Relaxed surfaces of Hf3C2 (C2/m)

Miller indices refer to the conventional cell with roughly a = 5.7 Å, b = 9.8 Å, c = 5.7 Å, beta = 109.5°. A slab's termination, or an adsorbate's site, needn't be the most stable one. Unless it was free, the lattice is the bulk crystal's, which may come from another functional.

A (131) slab (20 C and 30 Hf atoms), relaxed in r2SCAN+rVV10:
50
Lattice="7.2973 0 0 2.9325 8.7924 0 0 0 24.3632" pbc="T T F"
C 8.435 6.947 7.517
C 4.005 8.417 7.526
Hf 6.196 0.254 7.639
C 4.029 1.101 7.571
C 2.578 4.062 7.563
Hf 3.257 6.294 7.635
Hf 1.872 1.786 7.666
Hf 4.652 3.238 7.674
Hf 7.811 4.829 7.653
Hf 6.238 7.779 7.68
Hf 3.981 1.141 9.876
C 1.827 1.825 9.874
Hf 6.969 2.643 9.926
C 4.757 3.298 9.861
Hf 2.563 3.948 9.861
C 7.697 4.775 9.86
Hf 5.536 5.458 9.898
Hf 8.335 6.931 9.917
C 6.215 7.699 9.876
Hf 4.109 8.477 9.882
Hf 7.65 4.807 12.12
Hf 6.204 7.615 12.111
Hf 6.23 0.322 12.243
Hf 1.732 1.784 12.204
C 6.94 2.565 12.182
Hf 4.849 3.346 12.16
C 5.49 5.497 12.177
C 8.406 6.961 12.182
C 4.024 8.425 12.186
Hf 3.31 6.307 12.252
Hf 6.91 2.486 14.437
Hf 8.476 6.991 14.446
C 6.182 0.355 14.503
Hf 4.019 1.181 14.503
C 1.825 1.832 14.502
C 4.754 3.305 14.489
Hf 2.6 3.989 14.487
Hf 5.406 5.446 14.482
C 3.299 6.223 14.487
Hf 3.979 8.464 14.465
Hf 6.068 0.301 16.71
Hf 1.93 1.892 16.69
Hf 4.71 3.344 16.698
Hf 7.683 4.876 16.724
Hf 3.277 6.143 16.683
Hf 6.257 7.628 16.728
C 4.004 1.067 16.8
C 2.553 4.029 16.792
C 5.509 5.505 16.837
C 8.377 6.975 16.846

A (10-1) slab (20 C and 30 Hf atoms), relaxed in r2SCAN+rVV10:
50
Lattice="6.5184 0 0 0 9.8021 0 0 0 24.4198" pbc="T T F"
C 0.023 4.901 7.541
C 3.315 4.901 7.538
Hf 1.518 0 7.647
C 6.508 1.619 7.566
Hf 4.968 3.348 7.619
Hf 4.968 6.454 7.619
C 6.508 8.183 7.566
Hf 4.956 0 7.705
Hf 1.605 3.324 7.697
Hf 1.605 6.478 7.697
C 1.622 0 9.884
C 4.893 0 9.89
Hf 0.033 1.589 9.864
C 1.642 3.274 9.888
Hf 0.069 4.901 9.949
Hf 3.218 4.901 9.874
C 1.642 6.529 9.888
Hf 0.033 8.213 9.864
Hf 3.214 1.573 9.953
Hf 3.214 8.229 9.953
Hf 1.678 3.321 12.127
Hf 1.678 6.481 12.127
Hf 1.702 0 12.24
Hf 4.832 0 12.179
C 3.267 1.633 12.21
C 0.008 4.901 12.21
C 3.267 4.901 12.21
C 3.267 8.169 12.21
Hf 4.856 3.321 12.293
Hf 4.856 6.481 12.293
C 1.641 0 14.53
C 4.912 0 14.535
Hf 3.32 1.573 14.466
C 4.892 3.274 14.532
Hf 3.316 4.901 14.546
Hf 6.465 4.901 14.47
C 4.892 6.529 14.532
Hf 3.32 8.229 14.466
Hf 6.501 1.589 14.555
Hf 6.501 8.213 14.555
Hf 1.578 0 16.715
Hf 4.929 3.324 16.723
Hf 4.929 6.478 16.723
Hf 5.016 0 16.773
Hf 1.566 3.348 16.801
Hf 1.566 6.454 16.801
C 0.026 1.619 16.854
C 3.219 4.901 16.881
C 6.511 4.901 16.879
C 0.026 8.183 16.854

A (001) slab (12 C and 18 Hf atoms), relaxed in r2SCAN+rVV10 with the first 10 atoms held:
30
Lattice="5.662 0 0 -2.8229 4.9081 0 0 0 29.6242" pbc="T T F"
Hf 1.441 2.492 12.828
Hf 4.268 0.739 12.875
Hf -1.487 4.068 12.875
C 0.461 0.797 14.133
C 3.291 2.435 14.133
C 0.47 4.067 14.133
Hf 2.317 0.855 15.39
Hf -0.414 2.434 15.39
Hf 2.32 4.011 15.438
C 1.401 2.423 16.797
Hf 2.361 4.082 7.522
Hf 2.353 0.81 7.584
Hf -0.471 2.444 7.584
C 4.243 0.807 8.783
C 1.416 2.448 8.783
C -1.416 4.081 8.783
Hf 0.434 0.751 10.087
Hf 3.271 2.499 10.081
Hf 0.535 4.082 10.081
C 2.36 4.08 11.477
Hf 0.474 0.82 18.11
Hf 3.208 2.392 18.212
Hf 0.474 3.973 18.212
C 2.297 0.76 19.442
C -0.486 2.37 19.442
C 2.346 4.055 19.436
Hf 4.29 0.755 20.746
Hf -1.484 4.095 20.746
Hf 1.342 2.319 20.796
C 0.433 0.748 21.857

A (010) slab (12 C and 18 Hf atoms), relaxed in r2SCAN+rVV10:
30
Lattice="5.6701 0 0 -1.9143 5.3276 0 0 0 28.062" pbc="T T F"
C 0 0 7.616
Hf 3.897 1.237 7.617
Hf -0.141 4.091 7.617
C 2.835 0 9.072
Hf 0.898 1.306 9.147
C -0.957 2.664 9.053
Hf 2.858 4.022 9.147
Hf 3.816 1.262 10.722
Hf -0.06 4.066 10.722
C 0 0 10.773
C 2.835 0 12.408
Hf 0.979 1.258 12.449
Hf 2.777 4.069 12.449
C 0 0 14.031
Hf 3.709 1.301 14.031
C 1.878 2.664 14.031
Hf 0.047 4.027 14.031
Hf 0.979 1.258 15.614
Hf 2.777 4.069 15.614
C 2.835 0 15.654
C 0 0 17.289
Hf 3.816 1.262 17.34
Hf -0.06 4.066 17.34
Hf 0.898 1.306 18.915
Hf 2.858 4.022 18.915
C 2.835 0 18.99
C -0.957 2.664 19.009
C 0 0 20.446
Hf 3.897 1.237 20.445
Hf -0.141 4.091 20.445

A (001) slab (24 C and 36 Hf atoms), relaxed in r2SCAN+rVV10:
60
Lattice="5.662 0 0 -0.0162 9.8162 0 0 0 30.9827" pbc="T T F"
C 0.479 8.985 7.77
Hf 5.239 0.744 8.828
Hf 2.364 2.483 8.929
Hf 5.133 4.092 8.931
Hf 2.359 5.689 8.874
Hf 5.222 7.424 8.881
Hf 2.282 8.987 8.876
C 1.424 0.828 10.16
C 4.229 2.474 10.165
C 1.408 4.088 10.151
C 4.217 5.695 10.154
C 1.41 7.349 10.155
C 4.258 8.996 10.173
Hf 3.376 0.81 11.417
Hf 0.433 2.4 11.426
Hf 0.514 5.726 11.432
Hf 3.262 7.305 11.422
Hf 3.25 4.147 11.467
Hf 0.438 9.053 11.491
C 5.182 0.823 12.823
C 2.343 5.739 12.831
Hf 1.337 0.838 14.233
Hf 4.263 2.415 14.188
Hf 1.427 4.169 14.233
Hf 4.158 5.752 14.231
Hf 1.427 7.325 14.187
Hf 4.251 9.077 14.233
C 3.292 0.841 15.487
C 0.45 2.471 15.488
C 3.284 4.111 15.491
C 0.456 5.751 15.495
C 3.276 7.381 15.496
C 0.445 9.019 15.491
Hf 5.141 4.053 16.75
Hf 5.231 7.384 16.75
Hf 2.3 8.961 16.749
Hf 5.141 0.897 16.796
Hf 2.41 2.471 16.751
Hf 2.305 5.807 16.795
C 4.225 2.483 18.152
C 1.385 7.399 18.159
Hf 3.318 4.075 19.516
Hf 0.452 8.985 19.492
Hf 3.306 0.917 19.561
Hf 0.392 2.496 19.551
Hf 0.473 5.822 19.557
Hf 3.192 7.412 19.566
C 5.158 0.873 20.828
C 2.351 2.527 20.829
C 5.16 4.134 20.832
C 2.339 5.748 20.818
C 5.143 7.394 20.823
C 2.294 9.042 20.81
Hf 1.345 0.798 22.102
Hf 4.209 2.533 22.108
Hf 1.435 4.13 22.052
Hf 4.204 5.739 22.054
Hf 4.27 9.051 22.106
Hf 1.328 7.478 22.155
C 0.411 9.053 23.213

A (110) slab (12 C and 18 Hf atoms), relaxed in r2SCAN+rVV10 with the first 12 atoms held:
30
Lattice="5.662 0 0 -0.9585 5.5793 0 0 0 28.6312" pbc="T T F"
Hf 4.268 3.667 11.758
C 0.461 4.85 12.187
Hf 3.275 0.455 12.615
Hf 1.441 3.101 13.417
C 3.291 4.364 13.751
Hf -0.414 5.565 14.124
C 2.36 1.332 14.53
Hf 4.175 2.678 14.936
C 0.47 3.879 15.309
Hf 2.32 5.142 15.643
Hf 1.445 2.209 16.445
C 3.3 3.393 16.873
C 4.503 0.773 7.678
Hf 0.514 1.873 8.038
Hf 4.244 4.621 8.74
C 1.373 0.274 9.151
Hf 3.389 1.427 9.36
C -0.445 2.804 9.78
Hf 1.336 4.158 10.249
C 3.294 5.344 10.61
Hf 0.431 1.033 11.031
Hf -0.508 4.572 17.3
Hf 4.316 1.626 18.051
C 0.485 2.907 18.448
Hf 2.438 4.079 18.815
C 4.248 5.42 19.275
Hf 1.389 1.196 19.582
C 3.342 2.395 19.985
Hf -0.47 3.662 20.276
Hf 4.242 0.759 20.972

A (11-1) slab (12 C and 18 Hf atoms), relaxed in r2SCAN+rVV10 with the first 10 atoms held:
30
Lattice="5.662 0 0 1.8806 6.2412 0 0 0 26.9132" pbc="T T F"
Hf 4.175 5.593 11.69
Hf 3.275 2.382 11.826
C 1.42 1.278 12.432
C 2.36 4.399 12.432
Hf 5.226 0.175 13.038
Hf 6.207 3.205 13.175
C 4.25 2.132 13.83
Hf 3.278 4.066 14.495
Hf 2.4 1.047 14.559
C 1.428 2.982 15.224
Hf 1.322 3.01 7.692
Hf 2.322 6.108 7.711
C 5.235 1.854 8.207
C 6.148 4.958 8.201
Hf 4.317 3.852 8.86
Hf 3.391 0.653 8.955
C 3.304 5.809 9.624
Hf 6.096 1.515 10.34
Hf 1.453 4.721 10.38
C 4.231 0.424 11.029
Hf 5.129 1.909 15.88
Hf 6.098 4.948 15.934
C 3.308 0.709 16.645
C 4.243 3.842 16.64
Hf 2.37 2.748 17.216
Hf 3.361 5.755 17.442
C 7.023 4.684 17.935
Hf 4.236 0.343 18.612
Hf 5.242 3.658 18.655
C 4.484 5.484 19.213

A (041) slab (40 C and 60 Hf atoms), relaxed in r2SCAN+rVV10:
100
Lattice="5.6701 0 0 -1.987 23.4565 0 0 0 26.1315" pbc="T T F"
C 5.376 2.045 7.666
Hf 2.686 6.347 7.876
Hf 1.702 18.03 7.887
Hf 3.683 3.197 8.023
Hf 2.704 14.975 8.221
Hf 4.666 0.295 8.447
C 0.927 7.46 8.378
C -0.042 19.163 8.382
Hf 3.718 12.04 8.546
C 1.908 4.53 8.631
C 0.93 16.184 8.629
Hf 4.86 8.683 8.882
C 1.839 13.114 8.895
Hf 3.865 20.361 8.875
C 2.841 1.403 8.96
Hf 0.028 5.669 9.239
Hf 0.961 2.546 9.291
Hf -0.955 17.366 9.254
Hf 0.025 14.288 9.48
C 3.748 6.919 9.69
C 2.757 18.622 9.702
Hf 0.904 11.285 9.97
Hf -0.104 23.013 9.953
Hf 1.825 8.042 10.32
Hf 0.839 19.759 10.308
C 0.01 0.71 10.403
C -0.971 12.442 10.438
Hf 2.776 5.057 10.694
Hf 1.787 16.777 10.732
C -0.018 9.294 10.791
C -1.014 21.017 10.767
Hf 3.819 1.845 11.055
Hf 2.833 13.587 11.063
C 0.907 6.19 11.238
C -0.082 17.92 11.263
Hf 2.813 22.288 11.345
Hf 3.809 10.576 11.361
Hf 4.728 7.361 11.729
Hf 3.739 19.085 11.735
C 2.819 0.016 11.897
C 1.834 11.744 11.93
Hf -0.062 4.358 12.248
Hf -1.05 16.088 12.267
Hf 0.876 1.198 12.44
Hf -0.112 12.923 12.475
C 3.752 5.528 12.727
Hf 0.868 9.935 12.831
C 2.76 17.249 12.754
Hf -0.13 21.656 12.812
C 4.714 2.42 13.045
C 3.718 14.148 13.086
Hf 1.895 6.634 13.301
Hf 0.905 18.369 13.319
C 4.681 11.04 13.405
C 3.686 22.775 13.377
Hf 2.874 3.645 13.657
Hf 1.886 15.37 13.692
Hf 3.813 0.48 13.865
Hf 2.824 12.211 13.883
C 0.928 4.824 14.201
C -0.057 16.552 14.235
Hf 3.704 9.207 14.403
Hf 2.707 20.939 14.397
Hf 4.624 5.992 14.77
Hf 3.633 17.737 14.786
C 1.855 10.378 14.893
C 0.858 22.104 14.868
Hf -0.071 2.981 15.068
Hf -1.057 14.723 15.077
C 2.78 7.275 15.34
Hf -0.014 11.512 15.438
C 1.789 19.007 15.364
Hf -1.012 23.248 15.399
C 3.733 4.127 15.693
C 2.752 15.858 15.729
Hf 0.937 8.526 15.811
Hf -0.064 20.266 15.824
Hf 1.859 5.283 16.161
Hf 0.879 17.012 16.178
C 4.685 9.65 16.441
C 3.688 21.403 16.43
Hf 2.737 2.281 16.651
Hf 1.801 14.022 16.841
Hf 2.734 10.9 16.893
Hf 1.73 22.659 16.878
C 0.923 3.455 17.236
Hf 3.572 7.885 17.25
C -0.078 15.165 17.172
Hf 2.581 19.664 17.257
C 1.832 0.384 17.502
C 0.854 12.038 17.501
Hf 4.714 4.528 17.586
Hf 3.767 16.273 17.685
C 0.818 20.862 17.75
C 1.835 9.109 17.753
Hf 0.058 1.594 17.91
Hf -0.921 13.371 18.108
Hf -0.926 21.995 18.245
Hf 0.077 10.221 18.256
C 3.057 14.523 18.465

A (15-1) slab (24 C and 36 Hf atoms), relaxed in r2SCAN+rVV10 with the first 27 atoms held:
60
Lattice="6.5184 0 0 -1.6493 12.5796 0 0 0 27.8546" pbc="T T F"
C -0.008 6.178 11.709
C 3.251 6.178 11.709
Hf 4.926 1.365 12.033
Hf 1.592 1.225 12.092
C 1.618 8.947 12.308
Hf 3.312 4.011 12.626
Hf -0.061 4.076 12.599
C -0.016 11.72 12.917
Hf 1.659 6.862 13.133
Hf 4.843 6.722 13.191
C 0 1.909 13.515
C 3.259 1.909 13.515
Hf 0.026 9.676 13.838
Hf 3.21 9.537 13.897
C 4.885 4.679 14.113
Hf -1.588 12.323 14.431
Hf 1.557 12.387 14.404
C 3.251 7.452 14.722
Hf 4.926 2.594 14.938
Hf 1.592 2.454 14.997
C 1.618 10.221 15.32
C 4.877 10.221 15.32
Hf 3.293 5.408 15.644
Hf -0.042 5.269 15.703
C 1.634 0.41 15.919
Hf 1.679 8.055 16.237
Hf 4.824 8.119 16.21
C 4.845 11.748 7.78
Hf 1.6 9.724 8.592
Hf 4.858 9.821 8.583
Hf -0.111 12.446 8.983
Hf 3.293 12.435 9.03
C 1.601 7.732 9.404
Hf -0.067 2.821 9.79
C -0.028 10.415 9.893
C 3.232 10.414 9.886
Hf 1.562 5.717 10.234
Hf 4.925 5.529 10.344
C 0.009 0.712 10.409
Hf 3.182 8.331 10.842
Hf 0.036 8.318 10.866
C 4.886 3.433 11.081
Hf 1.579 11.02 11.418
Hf 4.89 11.13 11.408
C -0.014 3.18 16.496
Hf 0.01 10.89 16.708
Hf 3.216 10.7 16.815
C 1.612 5.977 17.208
C 4.896 5.998 17.18
Hf -0.021 1.109 17.385
C 3.253 8.666 17.634
Hf 3.154 1.019 17.801
Hf 1.571 3.811 17.977
Hf 4.902 3.8 17.964
Hf 3.26 6.698 18.476
Hf -0.015 6.414 18.58
C 4.938 1.77 18.834
C 1.421 1.708 18.89
C -0.037 4.396 19.4
Hf -0.082 2.41 20.139

A (130) slab (32 C and 48 Hf atoms), relaxed in r2SCAN+rVV10:
80
Lattice="9.7899 0 0 3.2209 10.8543 0 0 0 26.146" pbc="T T F"
C 0.95 2.937 7.86
Hf 2.957 3.163 8.245
Hf 10.116 4.865 8.22
Hf 11.665 10.278 8.32
Hf 5.716 1.235 8.366
Hf 7.33 6.681 8.368
Hf 4.603 8.527 8.354
C 7.817 1.448 8.89
C 5.166 3.323 8.897
C 2.429 5.225 8.883
C 9.449 6.97 8.913
C 6.72 8.761 8.879
C 3.96 10.497 8.872
Hf 9.984 1.774 9.472
Hf 7.261 3.656 9.587
Hf 4.596 5.39 9.615
Hf 11.568 7.208 9.566
Hf 8.844 9.096 9.599
Hf 6.181 10.821 9.641
C 5.148 0.404 10.279
C 6.784 5.825 10.272
Hf 7.318 0.807 11.002
Hf 4.664 2.529 10.99
Hf 8.918 6.25 11.001
Hf 6.257 7.951 11.009
Hf 1.925 4.428 11.066
Hf 3.51 9.84 11.066
C 9.511 1.074 11.683
C 6.796 2.89 11.662
C 4.066 4.698 11.673
C 11.124 6.507 11.67
C 8.393 8.319 11.68
C 5.664 10.123 11.688
Hf 6.199 4.944 12.312
Hf 7.791 10.379 12.318
Hf 1.83 1.411 12.387
Hf 8.986 3.118 12.393
Hf 3.449 6.841 12.415
Hf 10.581 8.555 12.42
C 1.358 3.554 13.062
C 2.953 8.977 13.084
Hf 3.52 3.976 13.726
Hf 10.652 5.69 13.731
Hf 9.049 0.265 13.759
Hf 6.31 2.152 13.828
Hf 7.902 7.587 13.834
Hf 5.115 9.413 13.753
C 1.369 0.602 14.463
C 8.437 2.408 14.458
C 5.708 4.212 14.466
C 2.977 6.024 14.476
C 10.034 7.833 14.473
C 7.305 9.641 14.484
Hf 3.561 0.869 15.144
Hf 0.801 2.691 15.08
Hf 7.844 4.58 15.137
Hf 5.183 6.281 15.145
Hf 12.175 8.102 15.08
Hf 9.437 10.002 15.156
C 5.732 1.273 15.867
C 7.316 6.706 15.874
Hf 7.919 1.71 16.505
Hf 5.257 3.435 16.547
Hf 9.504 7.14 16.531
Hf 2.533 5.323 16.58
Hf 6.84 8.875 16.559
Hf 4.117 10.757 16.674
C 4.652 5.561 17.233
C 8.935 9.207 17.249
C 3.062 0.228 17.256
C 10.14 2.034 17.274
C 7.381 3.769 17.267
C 11.671 7.306 17.263
Hf 5.163 0.441 17.78
Hf 2.436 2.252 17.826
Hf 9.498 4.004 17.792
Hf 6.771 5.85 17.778
Hf 3.984 7.666 17.926
Hf 11.144 9.368 17.901
C 3.361 9.594 18.286

A (31-2) slab (24 C and 36 Hf atoms), relaxed in r2SCAN+rVV10 with the first 23 atoms held:
60
Lattice="7.2973 0 0 2.2199 11.5604 0 0 0 25.2604" pbc="T T F"
C 7.678 8.219 10.642
Hf 7.647 5.956 10.74
Hf 0.375 1.242 11.01
C 2.578 10.571 11.228
Hf 2.56 8.339 11.446
Hf 2.586 3.625 11.715
C 2.555 1.362 11.813
Hf 4.679 10.607 12.01
C 4.759 8.314 12.105
Hf 4.84 6.021 12.2
C 4.744 3.706 12.397
Hf 4.713 1.443 12.495
Hf 6.959 8.289 12.765
C 6.941 6.057 12.983
Hf 6.923 3.826 13.201
Hf 9.169 10.672 13.47
C 1.841 8.409 13.568
Hf 1.745 6.094 13.765
C 1.825 3.801 13.86
Hf 1.906 1.508 13.955
C 4.03 10.753 14.152
Hf 3.999 8.49 14.25
Hf 4.025 3.776 14.52
Hf 6.405 10.114 7.621
C 6.456 8.025 7.766
Hf 6.378 5.862 7.962
Hf 6.21 1.091 8.286
C 8.449 10.39 8.266
C 1.132 5.752 8.545
Hf 8.441 8.076 8.615
Hf 1.148 3.48 8.817
C 1.024 1.176 8.859
Hf 3.236 10.516 9.043
C 3.248 3.503 9.426
Hf 3.214 5.696 9.396
Hf 3.227 1.274 9.655
Hf 5.51 8.141 9.916
C 5.468 5.881 9.956
Hf 5.353 3.566 10.21
C 5.46 1.276 10.304
Hf 7.757 10.539 10.493
C 4.02 1.535 14.716
Hf 6.233 10.842 14.893
Hf 6.306 6.175 15.314
C 6.249 3.899 15.417
Hf 6.123 1.595 15.531
Hf 8.502 8.549 15.736
C 8.422 10.872 15.726
Hf 1.139 4 15.927
C 8.463 6.216 15.91
Hf 3.375 10.8 16.238
C 3.313 8.592 16.525
Hf 3.25 6.376 16.603
Hf 3.266 1.616 16.817
C 5.486 10.922 17.088
Hf 5.37 8.555 17.219
C 5.278 6.282 17.287
Hf 5.318 4.025 17.356
C 5.244 1.719 17.575
Hf 7.541 11.101 17.686

A (110) slab (24 C and 36 Hf atoms), relaxed in r2SCAN+rVV10:
60
Lattice="5.661 0 0 1.9173 11.1604 0 0 0 29.0599" pbc="T T F"
C 1.933 6.567 7.663
Hf 2.754 4.735 8.039
Hf 3.701 10.402 8.086
Hf 5.774 6.177 8.725
Hf 4.746 0.654 8.803
C 1.005 4.132 9.12
C 1.959 9.804 9.099
Hf 2.757 7.586 9.332
Hf 1.847 2.039 9.497
C 3.81 5.56 9.779
C 4.78 11.141 9.792
Hf 5.803 9.149 10.241
Hf 4.842 3.563 10.252
C 5.669 1.446 10.628
C 6.636 7.01 10.587
Hf 1.915 4.98 11.027
Hf 2.868 10.584 11.012
Hf 4.821 6.345 11.74
Hf 3.852 0.75 11.77
C 5.665 4.31 12.187
C 6.629 9.879 12.183
Hf 0.851 2.264 12.631
Hf 1.822 7.85 12.607
Hf 3.774 3.637 13.425
Hf 4.74 9.211 13.407
C 5.667 7.175 13.746
C 4.697 1.603 13.762
Hf 6.51 5.049 14.131
Hf 7.469 10.625 14.12
C 1.868 3.026 14.539
C 2.834 8.612 14.521
Hf 2.894 1.013 14.94
Hf 3.853 6.589 14.928
C 4.696 4.464 15.314
C 5.666 10.035 15.298
Hf 6.589 8.001 15.635
Hf 5.624 2.427 15.653
Hf 3.852 9.374 16.429
Hf 2.88 3.788 16.453
C 3.734 1.759 16.876
C 4.698 7.328 16.873
Hf 5.543 5.293 17.32
Hf 6.512 10.888 17.29
Hf 1.834 1.054 18.048
Hf 2.787 6.658 18.033
C 4.695 10.192 18.432
C 3.728 4.628 18.473
Hf 4.561 2.489 18.819
Hf 5.522 8.075 18.808
C 5.583 0.497 19.268
C 6.554 6.078 19.281
Hf 2.855 9.599 19.563
Hf 1.945 4.052 19.727
C 3.698 7.506 19.94
C 2.744 1.834 19.961
Hf 4.589 5.461 20.335
Hf 5.618 10.984 20.257
Hf 1.001 1.236 20.974
Hf 1.948 6.903 21.021
C 2.769 5.071 21.397

A (041) slab (20 C and 30 Hf atoms), relaxed in r2SCAN+rVV10 with the first 18 atoms held:
50
Lattice="5.6701 0 0 -0.9935 11.7283 0 0 0 25.8636" pbc="T T F"
Hf 3.814 1.802 11.045
C 0.921 6.207 11.207
Hf 3.799 10.542 11.407
Hf 4.735 7.372 11.685
C 2.835 0 11.953
Hf -0.058 4.357 12.221
Hf 0.877 1.186 12.498
C 3.756 5.521 12.698
Hf 0.862 9.927 12.86
C 4.713 2.42 13.066
Hf 1.9 6.642 13.272
C 4.677 11.047 13.433
Hf 2.878 3.654 13.633
Hf 3.814 0.483 13.911
C 0.921 4.84 14.179
Hf 3.697 9.197 14.447
Hf 4.633 6.026 14.724
C 1.842 10.361 14.924
C 5.382 2.018 7.688
Hf 2.694 6.329 7.849
Hf 3.688 3.17 8.03
C 0.935 7.449 8.353
Hf 4.676 0.266 8.47
C 1.914 4.513 8.614
Hf 4.867 8.671 8.867
C 2.843 1.38 8.979
Hf 0.039 5.661 9.215
Hf 0.965 2.53 9.308
C 3.755 6.908 9.66
Hf 0.884 11.275 9.994
Hf 1.838 8.053 10.286
C 0.011 0.692 10.439
Hf 2.781 5.055 10.672
C -0.015 9.295 10.787
Hf -0.065 3.002 15.063
C 2.78 7.277 15.346
Hf -0.024 11.511 15.446
C 3.739 4.144 15.675
Hf 0.924 8.528 15.853
Hf 1.868 5.295 16.141
C 4.674 9.65 16.475
Hf 2.733 2.286 16.654
Hf 2.721 10.914 16.924
C 0.918 3.465 17.221
Hf 3.556 7.891 17.278
C 1.833 0.389 17.538
Hf 4.714 4.552 17.566
C 1.805 9.111 17.784
Hf 0.055 1.603 17.912
Hf 0.066 10.259 18.279

A (130) slab (16 C and 24 Hf atoms), relaxed in r2SCAN+rVV10 with the first 16 atoms held:
40
Lattice="5.661 0 0 -2.7851 9.3854 0 0 0 25.4909" pbc="T T F"
C 0.959 2.275 11.025
C 1.917 5.402 11.021
C 2.876 8.534 11.028
Hf 0.106 4.247 11.667
Hf 4.729 1.081 11.756
Hf 1.065 7.435 11.763
C 2.831 0 12.418
Hf 1.811 1.95 13.073
Hf -1.853 8.305 13.08
Hf 2.77 5.138 13.169
C 0 0.851 13.808
C 0.959 3.984 13.814
C 1.917 7.11 13.811
Hf -0.852 2.884 14.549
Hf 0.027 5.915 14.543
Hf 1.065 9.082 14.453
Hf 2.773 1.705 7.707
Hf 3.805 4.848 7.715
Hf -0.926 7.98 7.683
C 1.01 0.529 8.208
C 1.973 3.671 8.218
C 2.953 6.833 8.228
Hf 1.045 5.625 8.935
Hf 2.072 8.78 8.919
Hf 0.134 2.575 8.967
C -0.899 4.553 9.621
Hf 2.865 3.465 10.348
Hf 1.844 0.294 10.401
Hf -1.911 6.499 10.352
C 3.789 4.832 15.231
Hf 1.858 3.751 15.896
Hf 2.752 6.801 15.867
Hf 0.824 0.611 16.055
C -0.047 2.619 16.608
C 0.953 5.654 16.621
C 1.89 8.814 16.592
Hf -0.888 4.533 17.15
Hf 3.785 1.332 17.299
Hf 0.134 7.725 17.269
C 2.118 0.192 17.693

A (11-4) slab (32 C and 48 Hf atoms), relaxed in r2SCAN+rVV10 with the first 36 atoms held:
80
Lattice="5.662 0 0 -0.926 18.7482 0 0 0 28.588" pbc="T T F"
Hf 3.253 0.501 11.727
C 2.387 5.563 11.916
Hf 1.414 10.585 12.043
Hf 0.523 2.015 12.176
C 5.217 7.133 12.381
Hf 4.25 12.252 12.587
Hf 3.358 3.682 12.72
C 2.386 8.704 12.847
Hf 1.519 13.766 13.036
C 1.438 0.112 13.079
Hf 0.43 5.206 13.122
C -0.436 10.269 13.311
Hf 4.253 15.291 13.438
Hf 3.362 6.721 13.571
C 2.394 11.839 13.776
Hf 1.427 16.958 13.982
Hf 0.535 8.387 14.114
C -0.437 13.41 14.242
Hf 4.358 18.472 14.43
C 4.277 4.818 14.473
Hf 3.269 9.912 14.517
C 2.403 14.975 14.705
Hf 2.356 1.249 14.833
Hf 0.539 11.426 14.965
C -0.429 16.545 15.171
Hf 5.192 2.915 15.376
Hf 3.375 13.093 15.509
C 2.402 18.115 15.636
Hf 2.462 4.43 15.825
C 1.454 9.524 15.868
Hf 0.446 14.618 15.911
C 0.506 0.932 16.1
Hf 5.195 5.954 16.227
Hf 3.378 16.132 16.36
C 3.337 2.502 16.566
Hf 2.369 7.621 16.771
C -0.431 18.579 7.759
Hf 0.396 16.865 8.483
Hf 3.428 18.367 8.897
C 3.318 4.655 9.138
Hf 1.386 1.115 9.229
C 4.279 16.412 9.643
Hf 4.223 2.838 9.77
C 1.43 17.999 10.056
Hf 1.51 4.351 10.207
C 5.223 0.815 10.53
C 0.51 9.388 10.544
Hf -0.559 14.543 10.472
Hf 4.225 5.874 10.6
Hf 2.449 16.042 10.829
C 2.387 2.44 11.002
Hf 1.408 7.568 11.158
Hf -0.393 17.686 11.399
C 5.184 3.994 11.456
Hf 4.36 9.07 11.606
C 3.351 14.144 11.601
Hf 0.518 17.754 16.834
C 0.505 4.06 17.051
Hf -0.374 9.121 17.2
Hf 4.274 0.564 17.269
C 4.29 14.247 17.292
C 3.343 5.628 17.518
Hf 2.373 10.635 17.635
Hf 1.462 2.143 17.728
C 0.512 7.192 17.986
Hf -0.473 12.266 18.073
Hf 4.28 3.711 18.259
C 3.339 8.754 18.45
Hf 1.444 5.281 18.665
Hf 2.461 13.86 18.671
C 0.509 10.321 18.886
Hf -0.487 15.312 18.992
Hf 4.295 6.843 19.132
C 3.332 11.899 19.376
Hf 1.454 8.4 19.659
C 0.487 13.407 19.761
Hf 4.276 9.989 20.074
C 3.582 14.803 20.218
Hf 1.414 11.51 20.465
Hf 4.389 13.089 20.957
